Relaxed crystal structures

Ba2Cu3O4Br2 (P4/mmm), relaxed in r2SCAN+rVV10:
{"group": "P4/mmm", "cell": {"a": 5.468, "c": 7.725}, "sites": [["Ba", "2h", 0.5, 0.5, 0.2494], ["Cu", "1a", 0, 0, 0], ["Cu", "2f", 0, 0.5, 0], ["O", "4j", 0.2482, 0.2482, 0], ["Br", "2e", 0, 0.5, 0.5]]}

Ba3Cu6O8Br2 (P4/mmm), relaxed in r2SCAN+rVV10:
{"group": "P4/mmm", "cell": {"a": 5.475, "c": 11.615}, "sites": [["Ba", "1c", 0.5, 0.5, 0], ["Ba", "2h", 0.5, 0.5, 0.3337], ["Cu", "2g", 0, 0, 0.1709], ["Cu", "4i", 0, 0.5, 0.1684], ["O", "8r", 0.2466, 0.2466, 0.1695], ["Br", "2e", 0, 0.5, 0.5]]}

Tl3Cu2O4Br (P4/mmm), relaxed in r2SCAN+rVV10:
{"group": "P4/mmm", "cell": {"a": 3.854, "c": 11.097}, "sites": [["Tl", "1c", 0.5, 0.5, 0], ["Tl", "2h", 0.5, 0.5, 0.3232], ["Cu", "2g", 0, 0, 0.1456], ["O", "4i", 0, 0.5, 0.1303], ["Br", "1b", 0, 0, 0.5]]}

Bi2CuO4Br (C2/m), relaxed in r2SCAN+rVV10:
{"group": "C2/m", "cell": {"a": 5.702, "b": 5.32, "c": 8.79, "beta": 99.67}, "sites": [["Cu", "2a", 0, 0, 0], ["O", "8j", 0.1487, 0.2355, 0.1353], ["Bi", "4i", 0.4471, 0, 0.2562], ["Br", "2c", 0, 0, 0.5]]}

Bi2CuO4Br (P4/mbm), relaxed in r2SCAN+rVV10:
{"group": "P4/mbm", "cell": {"a": 5.341, "c": 9.058}, "sites": [["Cu", "2d", 0, 0.5, 0], ["O", "8k", 0.1774, 0.6774, 0.1405], ["Bi", "4e", 0, 0, 0.2526], ["Br", "2c", 0, 0.5, 0.5]]}

Bi2Cu2O5Br (P4/mmm), relaxed in r2SCAN+rVV10:
{"group": "P4/mmm", "cell": {"a": 3.991, "c": 9.652}, "sites": [["Cu", "2f", 0, 0.5, 0], ["O", "1c", 0.5, 0.5, 0], ["O", "4i", 0, 0.5, 0.1865], ["Bi", "2h", 0.5, 0.5, 0.2856], ["Br", "1b", 0, 0, 0.5]]}

Ba2CuO3Br (C2/m), relaxed in r2SCAN+rVV10:
{"group": "C2/m", "cell": {"a": 7.771, "b": 4.008, "c": 9.996, "beta": 104.59}, "sites": [["Cu", "2a", 0, 0, 0], ["O", "2b", 0, 0.5, 0], ["O", "4i", 0.0388, 0, 0.185], ["Ba", "4i", 0.7401, 0, 0.2523], ["Br", "2d", 0, 0.5, 0.5]]}

Pb2CuO2Br (C2/m), relaxed in r2SCAN+rVV10:
{"group": "C2/m", "cell": {"a": 11.073, "b": 3.952, "c": 6.278, "beta": 109.95}, "sites": [["Cu", "2a", 0, 0, 0], ["O", "4i", 0.1702, 0, 0.0474], ["Pb", "4i", 0.76, 0, 0.2505], ["Br", "2d", 0, 0.5, 0.5]]}

Pb4CuO4Br (C2/m), relaxed in r2SCAN+rVV10:
{"group": "C2/m", "cell": {"a": 18.49, "b": 3.803, "c": 6.363, "beta": 110.37}, "sites": [["Cu", "2a", 0, 0, 0], ["O", "4i", 0.1023, 0, 0.1524], ["O", "4i", 0.7043, 0, 0.0774], ["Pb", "4i", 0.6516, 0, 0.345], ["Pb", "4i", 0.1582, 0, 0.8586], ["Br", "2d", 0, 0.5, 0.5]]}

Bi2CuO4Br (C2/m), no spin, relaxed in r2SCAN+rVV10:
{"group": "C2/m", "cell": {"a": 5.702, "b": 5.319, "c": 8.79, "beta": 99.67}, "sites": [["Bi", "4i", 0.4471, 0, 0.2562], ["Cu", "2a", 0, 0, 0], ["O", "8j", 0.1487, 0.2355, 0.1353], ["Br", "2c", 0, 0, 0.5]]}

Tl4Cu3O4Br2 (P4/mmm), relaxed in r2SCAN+rVV10:
{"group": "P4/mmm", "cell": {"a": 5.487, "c": 8.977}, "sites": [["Tl", "2h", 0.5, 0.5, 0.2102], ["Tl", "2g", 0, 0, 0.3134], ["Cu", "1a", 0, 0, 0], ["Cu", "2f", 0, 0.5, 0], ["O", "4j", 0.2449, 0.2449, 0], ["Br", "2e", 0, 0.5, 0.5]]}
